Relaxed surfaces of La2Pt2Ge2SnIn (Pmmn)

Miller indices refer to the conventional cell with roughly a = 4.5 Å, b = 4.4 Å, c = 18.7 Å. A slab's termination, or an adsorbate's site, needn't be the most stable one. Unless it was free, the lattice is the bulk crystal's, which may come from another functional.

A (112) slab (24 Ge, 12 In, 24 La, 24 Pt and 12 Sn atoms), relaxed in RPBE:
96
Lattice="12.6966 0 0 -0.1576 20.0658 0 0 0 24.6893" pbc="T T F"
Sn 9.473 11.821 7.672
Sn 12.56 11.824 7.724
Ge 7.622 7.446 8.295
Ge 1.395 7.463 8.291
La 4.654 8.695 8.704
La 11.074 8.698 8.705
Ge 3.341 5.945 8.826
Pt 1.431 9.846 8.824
Pt 7.981 9.803 8.805
Pt 2.952 3.515 8.937
Pt 9.385 3.532 8.934
Ge 9.611 5.982 8.877
La -0.013 4.748 9.121
La 6.343 4.728 9.073
In 1.446 1.243 9.222
In 7.841 1.271 9.219
In 11.067 1.345 9.314
In 4.704 1.38 9.314
Ge 2.789 17.027 9.611
Ge 9.184 17.013 9.594
Pt 11.01 13.059 9.754
Pt 4.618 13.111 10.111
Ge 4.78 15.526 10.05
La 7.844 14.142 10.201
La 1.502 14.152 10.211
La 12.497 18.219 10.178
La 6.152 18.268 10.156
Ge 10.996 15.407 10.364
Pt 2.995 19.346 10.377
Pt 9.337 19.319 10.375
Sn 6.265 11.006 10.562
Sn 3.04 10.996 10.673
Sn 9.421 11.066 10.747
Sn -0.088 11.067 10.777
Ge 4.531 6.686 11.232
Ge 10.884 6.713 11.289
Pt 6.278 2.69 11.446
Pt 12.598 2.704 11.476
La 1.465 7.905 11.621
La 7.828 7.903 11.556
La 3.095 3.775 11.771
La 9.488 3.78 11.766
Pt 4.635 9.097 11.9
Pt 11.035 9.161 11.921
Ge 0.047 5.107 12.232
Ge 6.334 5.089 12.191
In 1.544 0.537 12.321
In 7.902 0.545 12.319
In 4.725 0.467 12.369
In 11.064 0.458 12.37
Ge 6.065 15.963 12.457
Ge 12.474 15.98 12.498
Pt 7.774 11.909 12.769
Pt 1.477 11.973 12.789
La 3.016 17.294 12.919
La 9.32 17.29 12.923
La 4.647 13.164 13.069
La 10.981 13.166 13.133
Pt 6.21 18.365 13.213
Pt 12.531 18.38 13.243
Ge 7.924 14.357 13.4
Ge 1.581 14.383 13.458
Sn 6.2 10.002 13.912
Sn 9.388 10.003 13.942
Sn 3.071 10.074 14.016
Sn 12.544 10.064 14.127
Pt 3.117 1.723 14.312
Pt 9.471 1.75 14.314
Ge 7.812 5.663 14.325
La 6.311 2.85 14.511
La 12.656 2.802 14.533
La 4.61 6.918 14.478
La 10.964 6.927 14.489
Ge 1.332 5.544 14.639
Pt 1.494 7.958 14.579
Pt 7.798 8.01 14.936
Ge 3.322 4.042 15.078
Ge 9.625 4.057 15.095
In 1.408 19.689 15.375
In 7.741 19.724 15.375
In 4.666 19.826 15.467
In 10.968 19.798 15.47
La 6.125 16.321 15.568
La 12.465 16.342 15.617
Ge 9.197 15.088 15.812
Pt 9.423 17.537 15.755
Pt 3.16 17.554 15.752
Pt 4.681 11.223 15.866
Pt 10.828 11.267 15.884
Ge 2.771 15.124 15.863
La 1.458 12.375 15.986
La 7.734 12.371 15.985
Ge 4.717 13.607 16.398
Ge 11.186 13.623 16.394
Sn 6.249 9.245 16.966
Sn 9.335 9.248 17.017

A (112) slab with H added as an adsorbate (24 Ge, 1 H, 12 In, 24 La, 24 Pt and 12 Sn atoms), relaxed in RPBE with the first 60 atoms held:
97
Lattice="12.6966 0 0 -0.1576 20.0658 0 0 0 24.6893" pbc="T T F"
Sn 9.473 11.821 6.422
Sn 12.56 11.824 6.474
Ge 7.622 7.446 7.045
Ge 1.395 7.463 7.041
La 4.654 8.695 7.454
La 11.074 8.698 7.455
Ge 3.341 5.945 7.576
Ge 9.611 5.982 7.627
Pt 1.431 9.846 7.574
Pt 7.981 9.803 7.555
Pt 2.952 3.515 7.687
Pt 9.385 3.532 7.684
La 6.343 4.728 7.823
La -0.013 4.748 7.871
In 1.446 1.243 7.972
In 7.841 1.271 7.969
In 11.067 1.345 8.064
In 4.704 1.38 8.064
Ge 9.184 17.013 8.344
Ge 2.789 17.027 8.361
Pt 11.01 13.059 8.504
Ge 4.78 15.526 8.8
Pt 4.618 13.111 8.861
La 12.497 18.219 8.928
La 6.152 18.268 8.906
La 7.844 14.142 8.951
La 1.502 14.152 8.961
Ge 10.996 15.407 9.114
Pt 2.995 19.346 9.127
Pt 9.337 19.319 9.125
Sn 6.265 11.006 9.312
Sn 3.04 10.996 9.423
Sn -0.088 11.067 9.527
Sn 9.421 11.066 9.497
Ge 4.531 6.686 9.982
Ge 10.884 6.713 10.039
Pt 6.278 2.69 10.196
Pt 12.598 2.704 10.226
La 7.828 7.903 10.306
La 1.465 7.905 10.371
La 3.095 3.775 10.521
La 9.488 3.78 10.516
Pt 4.635 9.097 10.65
Pt 11.035 9.161 10.671
Ge 6.334 5.089 10.941
Ge 0.047 5.107 10.982
In 1.544 0.537 11.071
In 4.725 0.467 11.119
In 7.902 0.545 11.069
In 11.064 0.458 11.12
Ge 6.065 15.963 11.207
Ge 12.474 15.98 11.248
Pt 7.774 11.909 11.519
Pt 1.477 11.973 11.539
La 3.016 17.294 11.669
La 9.32 17.29 11.673
La 4.647 13.164 11.819
La 10.981 13.166 11.883
Pt 6.21 18.365 11.963
Pt 12.531 18.38 11.993
Ge 1.571 14.378 12.227
Ge 7.911 14.351 12.162
Sn 9.371 10 12.685
Sn 6.139 10.076 12.729
Sn 3.049 10.065 12.75
Sn 12.537 10.059 12.87
Pt 3.113 1.73 13.058
Pt 9.462 1.756 13.064
Ge 7.813 5.676 13.072
La 4.6 6.925 13.215
La 10.941 6.921 13.238
La 12.649 2.792 13.281
La 6.304 2.851 13.259
Pt 1.478 7.949 13.311
Ge 1.324 5.537 13.4
Pt 7.753 8.034 13.668
Ge 3.32 4.047 13.83
Ge 9.62 4.062 13.849
In 1.402 19.696 14.134
In 7.733 19.73 14.134
In 4.651 19.819 14.208
In 10.965 19.795 14.212
La 6.131 16.346 14.316
La 12.481 16.338 14.373
Ge 9.184 15.09 14.536
Pt 3.134 17.548 14.503
Pt 9.416 17.544 14.5
Pt 10.838 11.275 14.618
Ge 2.822 15.101 14.64
La 7.749 12.339 14.745
Pt 4.531 11.143 14.768
La 1.439 12.35 14.773
Ge 4.81 13.596 15.036
Ge 11.168 13.635 15.141
Sn 6.276 9.212 15.76
Sn 9.362 9.242 15.753
H 3.367 11.009 15.93

A (112) slab with H added as an adsorbate (24 Ge, 1 H, 12 In, 24 La, 24 Pt and 12 Sn atoms), relaxed in RPBE with the first 60 atoms held:
97
Lattice="12.6966 0 0 -0.1576 20.0658 0 0 0 24.6893" pbc="T T F"
Sn 9.473 11.821 6.422
Sn 12.56 11.824 6.474
Ge 7.622 7.446 7.045
Ge 1.395 7.463 7.041
La 4.654 8.695 7.454
La 11.074 8.698 7.455
Ge 3.341 5.945 7.576
Ge 9.611 5.982 7.627
Pt 1.431 9.846 7.574
Pt 7.981 9.803 7.555
Pt 2.952 3.515 7.687
Pt 9.385 3.532 7.684
La 6.343 4.728 7.823
La -0.013 4.748 7.871
In 1.446 1.243 7.972
In 7.841 1.271 7.969
In 11.067 1.345 8.064
In 4.704 1.38 8.064
Ge 9.184 17.013 8.344
Ge 2.789 17.027 8.361
Pt 11.01 13.059 8.504
Ge 4.78 15.526 8.8
Pt 4.618 13.111 8.861
La 12.497 18.219 8.928
La 6.152 18.268 8.906
La 7.844 14.142 8.951
La 1.502 14.152 8.961
Ge 10.996 15.407 9.114
Pt 2.995 19.346 9.127
Pt 9.337 19.319 9.125
Sn 6.265 11.006 9.312
Sn 3.04 10.996 9.423
Sn -0.088 11.067 9.527
Sn 9.421 11.066 9.497
Ge 4.531 6.686 9.982
Ge 10.884 6.713 10.039
Pt 6.278 2.69 10.196
Pt 12.598 2.704 10.226
La 7.828 7.903 10.306
La 1.465 7.905 10.371
La 3.095 3.775 10.521
La 9.488 3.78 10.516
Pt 4.635 9.097 10.65
Pt 11.035 9.161 10.671
Ge 6.334 5.089 10.941
Ge 0.047 5.107 10.982
In 1.544 0.537 11.071
In 4.725 0.467 11.119
In 7.902 0.545 11.069
In 11.064 0.458 11.12
Ge 6.065 15.963 11.207
Ge 12.474 15.98 11.248
Pt 7.774 11.909 11.519
Pt 1.477 11.973 11.539
La 3.016 17.294 11.669
La 9.32 17.29 11.673
La 4.647 13.164 11.819
La 10.981 13.166 11.883
Pt 6.21 18.365 11.963
Pt 12.531 18.38 11.993
Ge 1.653 14.401 12.132
Ge 7.954 14.359 12.127
Sn 6.197 9.997 12.657
Sn 9.386 10.001 12.694
Sn 3.059 10.068 12.761
Sn 12.536 10.067 12.88
Pt 3.107 1.73 13.056
Pt 9.463 1.755 13.06
Ge 7.812 5.668 13.061
La 4.6 6.917 13.227
La 10.956 6.922 13.235
La 6.298 2.846 13.255
La 12.646 2.799 13.282
Pt 1.48 7.954 13.326
Ge 1.323 5.541 13.399
Pt 7.792 8.011 13.69
Ge 3.32 4.046 13.831
Ge 9.613 4.059 13.851
H 12.263 13.974 13.934
In 1.386 19.703 14.133
In 7.726 19.729 14.131
In 4.65 19.827 14.212
In 10.96 19.802 14.219
La 6.088 16.315 14.32
La 12.444 16.315 14.349
Ge 9.132 15.099 14.539
Pt 3.127 17.568 14.499
Pt 9.406 17.55 14.494
Pt 4.671 11.22 14.608
Pt 10.8 11.276 14.636
Ge 2.746 15.133 14.58
La 1.456 12.391 14.703
La 7.709 12.36 14.703
Ge 4.683 13.603 15.152
Ge 11.146 13.612 15.32
Sn 6.229 9.239 15.714
Sn 9.304 9.253 15.774

A (112) slab with CH3 added as an adsorbate (1 C, 24 Ge, 3 H, 12 In, 24 La, 24 Pt and 12 Sn atoms), relaxed in RPBE with the first 60 atoms held:
100
Lattice="12.6966 0 0 -0.1576 20.0658 0 0 0 24.6893" pbc="T T F"
Sn 9.473 11.821 6.422
Sn 12.56 11.824 6.474
Ge 7.622 7.446 7.045
Ge 1.395 7.463 7.041
La 4.654 8.695 7.454
La 11.074 8.698 7.455
Ge 3.341 5.945 7.576
Ge 9.611 5.982 7.627
Pt 1.431 9.846 7.574
Pt 7.981 9.803 7.555
Pt 2.952 3.515 7.687
Pt 9.385 3.532 7.684
La 6.343 4.728 7.823
La -0.013 4.748 7.871
In 1.446 1.243 7.972
In 7.841 1.271 7.969
In 11.067 1.345 8.064
In 4.704 1.38 8.064
Ge 9.184 17.013 8.344
Ge 2.789 17.027 8.361
Pt 11.01 13.059 8.504
Ge 4.78 15.526 8.8
Pt 4.618 13.111 8.861
La 12.497 18.219 8.928
La 6.152 18.268 8.906
La 7.844 14.142 8.951
La 1.502 14.152 8.961
Ge 10.996 15.407 9.114
Pt 2.995 19.346 9.127
Pt 9.337 19.319 9.125
Sn 6.265 11.006 9.312
Sn 3.04 10.996 9.423
Sn -0.088 11.067 9.527
Sn 9.421 11.066 9.497
Ge 4.531 6.686 9.982
Ge 10.884 6.713 10.039
Pt 6.278 2.69 10.196
Pt 12.598 2.704 10.226
La 7.828 7.903 10.306
La 1.465 7.905 10.371
La 3.095 3.775 10.521
La 9.488 3.78 10.516
Pt 4.635 9.097 10.65
Pt 11.035 9.161 10.671
Ge 6.334 5.089 10.941
Ge 0.047 5.107 10.982
In 1.544 0.537 11.071
In 4.725 0.467 11.119
In 7.902 0.545 11.069
In 11.064 0.458 11.12
Ge 6.065 15.963 11.207
Ge 12.474 15.98 11.248
Pt 7.774 11.909 11.519
Pt 1.477 11.973 11.539
La 3.016 17.294 11.669
La 9.32 17.29 11.673
La 4.647 13.164 11.819
La 10.981 13.166 11.883
Pt 6.21 18.365 11.963
Pt 12.531 18.38 11.993
Ge 7.921 14.361 12.145
Ge 1.581 14.387 12.206
Sn 6.199 10.002 12.664
Sn 9.391 10.018 12.689
Sn 3.07 10.078 12.77
Sn 12.548 10.069 12.876
Pt 9.467 1.747 13.03
Pt 3.114 1.735 13.058
Ge 7.666 5.699 13.09
La 6.246 2.853 13.249
La 4.583 6.918 13.238
La 10.968 6.96 13.211
La -0.023 2.785 13.26
Pt 1.495 7.954 13.318
Ge 1.26 5.545 13.448
Pt 7.812 8.036 13.696
Ge 3.289 4.061 13.826
Ge 9.587 4.062 13.902
In 1.394 19.707 14.138
In 7.714 19.753 14.141
In 4.646 19.818 14.204
In 10.963 19.817 14.214
La 6.106 16.317 14.32
La 12.463 16.343 14.371
Pt 3.118 17.56 14.502
Pt 9.398 17.575 14.492
Pt 4.691 11.224 14.614
Pt 10.837 11.281 14.63
Ge 2.776 15.123 14.62
Ge 9.188 15.118 14.565
La 1.45 12.385 14.738
La 7.75 12.38 14.736
Ge 11.176 13.64 15.141
Ge 4.724 13.606 15.153
Sn 6.269 9.263 15.737
Sn 9.352 9.252 15.767
C 9.149 4.176 15.904
H 8.228 3.63 16.149
H 9.044 5.221 16.222
H 9.98 3.706 16.449

A (112) slab with CH3 added as an adsorbate (1 C, 24 Ge, 3 H, 12 In, 24 La, 24 Pt and 12 Sn atoms), relaxed in RPBE with the first 60 atoms held:
100
Lattice="12.6966 0 0 -0.1576 20.0658 0 0 0 24.6893" pbc="T T F"
Sn 9.473 11.821 6.422
Sn 12.56 11.824 6.474
Ge 7.622 7.446 7.045
Ge 1.395 7.463 7.041
La 4.654 8.695 7.454
La 11.074 8.698 7.455
Ge 3.341 5.945 7.576
Ge 9.611 5.982 7.627
Pt 1.431 9.846 7.574
Pt 7.981 9.803 7.555
Pt 2.952 3.515 7.687
Pt 9.385 3.532 7.684
La 6.343 4.728 7.823
La -0.013 4.748 7.871
In 1.446 1.243 7.972
In 7.841 1.271 7.969
In 11.067 1.345 8.064
In 4.704 1.38 8.064
Ge 9.184 17.013 8.344
Ge 2.789 17.027 8.361
Pt 11.01 13.059 8.504
Ge 4.78 15.526 8.8
Pt 4.618 13.111 8.861
La 12.497 18.219 8.928
La 6.152 18.268 8.906
La 7.844 14.142 8.951
La 1.502 14.152 8.961
Ge 10.996 15.407 9.114
Pt 2.995 19.346 9.127
Pt 9.337 19.319 9.125
Sn 6.265 11.006 9.312
Sn 3.04 10.996 9.423
Sn -0.088 11.067 9.527
Sn 9.421 11.066 9.497
Ge 4.531 6.686 9.982
Ge 10.884 6.713 10.039
Pt 6.278 2.69 10.196
Pt 12.598 2.704 10.226
La 7.828 7.903 10.306
La 1.465 7.905 10.371
La 3.095 3.775 10.521
La 9.488 3.78 10.516
Pt 4.635 9.097 10.65
Pt 11.035 9.161 10.671
Ge 6.334 5.089 10.941
Ge 0.047 5.107 10.982
In 1.544 0.537 11.071
In 4.725 0.467 11.119
In 7.902 0.545 11.069
In 11.064 0.458 11.12
Ge 6.065 15.963 11.207
Ge 12.474 15.98 11.248
Pt 7.774 11.909 11.519
Pt 1.477 11.973 11.539
La 3.016 17.294 11.669
La 9.32 17.29 11.673
La 4.647 13.164 11.819
La 10.981 13.166 11.883
Pt 6.21 18.365 11.963
Pt 12.531 18.38 11.993
Ge 1.571 14.38 12.219
Ge 7.913 14.351 12.161
Sn 9.369 9.998 12.681
Sn 3.052 10.072 12.761
Sn 6.119 10.099 12.753
Sn 12.538 10.061 12.87
Pt 3.114 1.731 13.058
Pt 9.463 1.757 13.064
Ge 7.819 5.675 13.058
La 4.602 6.924 13.209
La 10.945 6.922 13.236
La 12.651 2.792 13.282
La 6.303 2.852 13.258
Pt 1.482 7.95 13.313
Ge 1.319 5.538 13.404
Pt 7.753 8.032 13.651
Ge 3.32 4.049 13.827
Ge 9.62 4.062 13.85
In 1.402 19.699 14.135
In 7.734 19.73 14.135
In 4.652 19.819 14.207
In 10.966 19.794 14.212
La 6.134 16.344 14.313
La 12.491 16.337 14.372
Ge 9.188 15.089 14.533
Pt 9.418 17.543 14.5
Pt 3.131 17.55 14.504
Pt 10.832 11.276 14.615
Ge 2.839 15.102 14.64
La 7.757 12.335 14.744
Pt 4.499 11.131 14.842
La 1.467 12.341 14.782
Ge 4.827 13.591 15.006
Ge 11.172 13.634 15.14
Sn 6.317 9.185 15.747
Sn 9.386 9.225 15.748
H 2.25 10.262 16.336
C 3.142 10.891 16.538
H 2.831 11.839 17.026
H 3.7 10.354 17.315

A (112) slab with CH3 added as an adsorbate (1 C, 24 Ge, 3 H, 12 In, 24 La, 24 Pt and 12 Sn atoms), relaxed in RPBE with the first 60 atoms held:
100
Lattice="12.6966 0 0 -0.1576 20.0658 0 0 0 24.6893" pbc="T T F"
Sn 9.473 11.821 6.422
Sn 12.56 11.824 6.474
Ge 7.622 7.446 7.045
Ge 1.395 7.463 7.041
La 4.654 8.695 7.454
La 11.074 8.698 7.455
Ge 3.341 5.945 7.576
Ge 9.611 5.982 7.627
Pt 1.431 9.846 7.574
Pt 7.981 9.803 7.555
Pt 2.952 3.515 7.687
Pt 9.385 3.532 7.684
La 6.343 4.728 7.823
La -0.013 4.748 7.871
In 1.446 1.243 7.972
In 7.841 1.271 7.969
In 11.067 1.345 8.064
In 4.704 1.38 8.064
Ge 9.184 17.013 8.344
Ge 2.789 17.027 8.361
Pt 11.01 13.059 8.504
Ge 4.78 15.526 8.8
Pt 4.618 13.111 8.861
La 12.497 18.219 8.928
La 6.152 18.268 8.906
La 7.844 14.142 8.951
La 1.502 14.152 8.961
Ge 10.996 15.407 9.114
Pt 2.995 19.346 9.127
Pt 9.337 19.319 9.125
Sn 6.265 11.006 9.312
Sn 3.04 10.996 9.423
Sn -0.088 11.067 9.527
Sn 9.421 11.066 9.497
Ge 4.531 6.686 9.982
Ge 10.884 6.713 10.039
Pt 6.278 2.69 10.196
Pt 12.598 2.704 10.226
La 7.828 7.903 10.306
La 1.465 7.905 10.371
La 3.095 3.775 10.521
La 9.488 3.78 10.516
Pt 4.635 9.097 10.65
Pt 11.035 9.161 10.671
Ge 6.334 5.089 10.941
Ge 0.047 5.107 10.982
In 1.544 0.537 11.071
In 4.725 0.467 11.119
In 7.902 0.545 11.069
In 11.064 0.458 11.12
Ge 6.065 15.963 11.207
Ge 12.474 15.98 11.248
Pt 7.774 11.909 11.519
Pt 1.477 11.973 11.539
La 3.016 17.294 11.669
La 9.32 17.29 11.673
La 4.647 13.164 11.819
La 10.981 13.166 11.883
Pt 6.21 18.365 11.963
Pt 12.531 18.38 11.993
Ge 1.565 14.384 12.21
Ge 7.914 14.358 12.161
Sn 6.194 9.984 12.663
Sn 9.398 10.016 12.693
Sn 3.085 10.086 12.786
Sn 12.549 10.061 12.879
Pt 3.108 1.73 13.056
Pt 9.467 1.764 13.058
Ge 7.765 5.69 13.155
La 4.593 6.883 13.167
La 10.969 6.911 13.229
La 12.639 2.808 13.283
La 6.296 2.855 13.258
Pt 1.514 7.961 13.332
Ge 1.31 5.548 13.421
Pt 7.791 8.059 13.713
Ge 3.317 4.049 13.825
Ge 9.612 4.072 13.84
In 1.395 19.703 14.136
In 7.734 19.736 14.127
In 4.665 19.837 14.213
In 10.961 19.804 14.214
La 6.129 16.318 14.323
La 12.462 16.341 14.368
Pt 3.149 17.576 14.495
Pt 9.406 17.55 14.501
Pt 4.721 11.226 14.632
Pt 10.835 11.274 14.639
Ge 2.774 15.142 14.622
Ge 9.205 15.097 14.579
La 1.467 12.386 14.73
La 7.747 12.364 14.741
Ge 4.711 13.622 15.14
Ge 11.187 13.629 15.156
Sn 9.477 9.172 15.767
Sn 6.457 9.471 15.873
H 4.481 7.632 16.651
H 6.109 6.954 17.048
C 5.481 7.852 17.054
H 5.363 8.219 18.083
